Relaxed surfaces of Hf2ClBr6 (P-1)

Miller indices refer to the conventional cell with roughly a = 6.5 Å, b = 13.6 Å, c = 7.7 Å, alpha = 57.2°, beta = 105.6°, gamma = 103.8°. A slab's termination, or an adsorbate's site, needn't be the most stable one. Unless it was free, the lattice is the bulk crystal's, which may come from another functional.

A (021) slab (24 Br, 4 Cl and 8 Hf atoms), relaxed in r2SCAN+rVV10 with the first 13 atoms held:
36
Lattice="6.4929 0 0 -1.1698 13.9717 0 0 0 27.3811" pbc="T T F"
Hf -0.005 0.607 11.817
Br 4.349 2.101 12.11
Cl 4.292 12.444 12.516
Br 5.314 8.859 12.86
Br 0.009 5.113 13.519
Cl 1.031 1.527 13.863
Br 0.974 11.871 14.268
Hf 5.328 13.364 14.562
Br 2.057 8.003 14.76
Br 3.133 4.375 15.376
Br 4.357 0.627 15.452
Hf 1.033 5.931 15.608
Br 4.178 11.168 15.809
Br 2.156 0.593 7.519
Br 4.204 3.508 8.537
Br 2.166 8.552 8.547
Br 5.461 10.241 9.395
Br 4.16 13.943 9.365
Hf 3.211 1.501 9.554
Br 5.477 6.497 9.734
Br 1.151 2.799 10.535
Hf 3.929 8.454 10.617
Hf 0.443 8.449 10.674
Br 0.967 13.341 10.959
Br 2.268 6.55 11.441
Br 2.174 10.161 11.683
Br 5.378 7.127 16.54
Hf 2.081 12.4 16.809
Br -0.082 3.725 16.94
Br -0.007 13.966 17.03
Br 1.041 10.333 17.67
Hf 4.268 4.919 17.886
Br 2.126 6.437 18.118
Cl 3.338 2.947 18.645
Br 3.128 13.188 18.892
Cl 5.193 5.701 19.848

A (010) slab (12 Br, 2 Cl and 4 Hf atoms), relaxed in r2SCAN+rVV10:
18
Lattice="6.4929 0 0 -2.2098 7.4275 0 0 0 26.1289" pbc="T T F"
Br 2.063 5.957 7.478
Br 0.005 3.257 9.067
Br -1.055 6.944 9.256
Hf 1.037 5.422 9.648
Br 4.351 0.347 10.726
Br 3.129 4.325 10.795
Hf 4.282 6.672 11.776
Cl 1.039 1.445 12.218
Br -0.073 5.21 12.232
Br 4.356 2.218 13.897
Cl 3.244 5.982 13.911
Hf 0.001 0.755 14.353
Br 1.154 3.102 15.334
Br -0.068 7.08 15.403
Hf 3.246 2.006 16.481
Br 5.338 0.483 16.873
Br 4.278 4.171 17.062
Br 2.22 1.471 18.651

A (01-1) slab (36 Br, 6 Cl and 12 Hf atoms), relaxed in r2SCAN+rVV10:
54
Lattice="6.4929 0 0 -1.0333 18.0786 0 0 0 31.1446" pbc="T T F"
Br 5.454 7.57 7.539
Br 2.082 9.461 8.309
Br 5.375 11.017 8.938
Cl 2.207 12.815 9.408
Hf -0.009 8.51 9.566
Br 5.378 14.447 10.23
Br 1.038 6.457 10.443
Hf 3.237 10.826 10.454
Br 2.098 16.057 10.786
Br 4.395 8.375 11.146
Br -1.017 17.967 11.379
Hf 3.236 13.623 11.511
Br 1.098 9.964 11.715
Br 3.271 1.906 12.089
Hf -0.008 15.94 12.342
Cl 4.279 11.629 12.544
Br -0.107 3.739 12.894
Br 1.099 13.433 13.023
Br 3.183 5.322 13.53
Br 4.393 15.019 13.629
Cl 0 7.099 14.013
Hf 4.282 2.81 14.141
Br 1.017 16.917 14.353
Br 3.183 8.747 14.848
Hf 1.04 5.102 15.034
Br 5.296 0.757 15.052
Br -0.103 10.342 15.432
Br 2.183 2.652 15.712
Hf 1.04 7.892 16.111
Br 3.276 12.237 16.093
Br 5.39 4.248 16.297
Br 0.029 14.156 16.792
Hf 4.291 10.184 17.003
Cl 2.08 5.896 17.131
Br 3.147 16.054 17.516
Br 5.39 7.672 17.614
Br -0.053 17.64 18.122
Br 2.187 9.255 18.251
Cl 4.294 1.366 18.601
Hf 1.055 15.133 18.803
Br 5.302 11.088 19.055
Br 0.982 3.031 19.429
Hf 4.303 17.45 19.634
Br 2.064 13.106 19.765
Br 4.178 4.619 19.999
Br 5.441 15.016 20.358
Hf 5.336 2.168 20.69
Br 1.042 6.537 20.701
Br 2.161 16.626 20.915
Hf 2.089 4.484 21.578
Cl 6.366 0.179 21.736
Br 3.198 1.978 22.206
Br -0.002 3.533 22.836
Br 3.119 5.424 23.606

A (011) slab (24 Br, 4 Cl and 8 Hf atoms), relaxed in r2SCAN+rVV10:
36
Lattice="6.4929 0 0 1.04 11.3468 0 0 0 31.2498" pbc="T T F"
Br 2.208 3.699 7.508
Br 5.332 2.067 8.705
Br 2.131 0.695 9.691
Hf 3.237 3.286 9.706
Br 4.271 5.495 10.06
Cl 6.496 10.411 10.553
Hf 6.482 1.248 11.108
Br 1.15 3.789 11.208
Br 3.176 8.99 11.744
Br 4.35 2.388 12.137
Br 6.385 7.576 12.674
Hf 1.039 10.118 12.78
Cl 1.037 0.947 13.329
Br 3.266 5.879 13.77
Hf 4.285 8.083 14.157
Br 5.389 10.676 14.195
Br 6.504 4.172 14.89
Br 2.188 9.287 15.181
Br 3.135 2.557 16.069
Br 5.312 7.672 16.36
Br 6.427 1.169 17.054
Hf 1.038 3.761 17.093
Br 2.057 5.966 17.48
Cl 4.286 10.898 17.921
Hf 4.284 1.726 18.47
Br 5.431 4.268 18.576
Br 0.973 9.456 19.112
Br 2.147 2.854 19.506
Br 4.173 8.055 20.042
Hf 5.334 10.596 20.142
Cl 5.32 1.434 20.697
Br 1.052 6.349 21.189
Hf 2.086 8.558 21.544
Br 3.192 11.149 21.559
Br 6.484 9.777 22.544
Br 3.115 8.146 23.742

A (001) slab (24 Br, 4 Cl and 8 Hf atoms), relaxed in r2SCAN+rVV10:
36
Lattice="6.4929 0 0 -3.2431 13.1387 0 0 0 24.7382" pbc="T T F"
Cl 5.456 0.002 7.516
Br 2.229 5.528 7.59
Br -1.01 7.597 7.598
Br 2.136 1.829 7.717
Br 5.345 3.529 7.681
Br 2.105 9.605 7.676
Br -1.104 11.3 7.705
Hf -0.007 1.497 9.203
Hf 3.242 3.954 9.19
Hf 0.002 9.184 9.181
Hf 3.249 11.644 9.193
Br 4.346 1.846 10.689
Br 1.144 3.54 10.708
Br 4.264 5.562 10.748
Br -2.098 9.6 10.702
Br 1.104 11.299 10.674
Br 1.025 7.594 10.763
Cl -2.208 13.133 10.872
Cl 0.005 9.375 13.866
Br 0.015 1.775 13.975
Br 3.269 3.807 13.991
Br -0.104 5.829 14.03
Br 3.187 7.524 14.049
Br -0.105 12.908 14.036
Br 3.186 11.209 14.064
Hf 4.291 5.416 15.548
Hf 1.047 7.873 15.536
Hf 1.041 10.864 15.546
Hf 1.038 0.186 15.557
Br -1.096 7.54 17.021
Br -1.099 11.208 17.033
Br 2.05 1.773 17.14
Br 5.304 3.841 17.148
Br 2.188 5.841 17.057
Br 2.185 12.903 17.062
Cl 2.077 9.367 17.222

A (001) slab (36 Br, 6 Cl and 12 Hf atoms), relaxed in r2SCAN+rVV10 with the first 18 atoms held:
54
Lattice="6.4929 0 0 -3.2431 13.1387 0 0 0 31.1383" pbc="T T F"
Cl 0.009 9.374 13.9
Br 0.009 1.748 13.985
Br 3.266 3.831 14.008
Br -0.105 5.845 14.051
Br 3.184 7.539 14.077
Br 3.176 11.191 14.088
Br -0.11 12.888 14.054
Hf 1.033 0.161 15.573
Hf 4.29 5.439 15.565
Hf 1.045 7.869 15.563
Hf 1.035 10.87 15.576
Br 2.057 1.769 17.131
Br 2.19 5.851 17.085
Br -1.096 7.548 17.05
Br -1.104 11.2 17.061
Br 2.185 12.894 17.087
Br 5.314 3.853 17.153
Cl 2.071 9.365 17.238
Cl 5.456 0.002 7.516
Br 2.229 5.528 7.59
Br -1.01 7.597 7.598
Br 2.136 1.829 7.717
Br 5.345 3.529 7.681
Br 2.105 9.605 7.676
Br -1.104 11.3 7.705
Hf -0.007 1.497 9.203
Hf 3.242 3.954 9.19
Hf 0.002 9.184 9.181
Hf 3.249 11.644 9.193
Br 4.346 1.846 10.689
Br 1.144 3.54 10.708
Br 4.264 5.562 10.748
Br -2.098 9.6 10.702
Br 1.104 11.299 10.674
Br 1.025 7.594 10.763
Cl -2.208 13.133 10.872
Cl 4.288 5.606 20.266
Br 1.059 0.038 20.391
Br 4.18 2.06 20.43
Br 0.977 3.755 20.45
Br 4.178 9.139 20.436
Br 1.055 11.145 20.375
Br 0.976 7.44 20.464
Hf 2.081 1.646 21.948
Hf 5.33 4.104 21.936
Hf -1.169 7.095 21.946
Hf 2.078 9.555 21.957
Br 3.187 3.771 23.421
Br 3.184 7.439 23.433
Br 3.094 0.072 23.549
Br -0.022 2.072 23.457
Br -0.025 9.134 23.462
Br 3.09 11.142 23.54
Cl -0.133 5.598 23.622
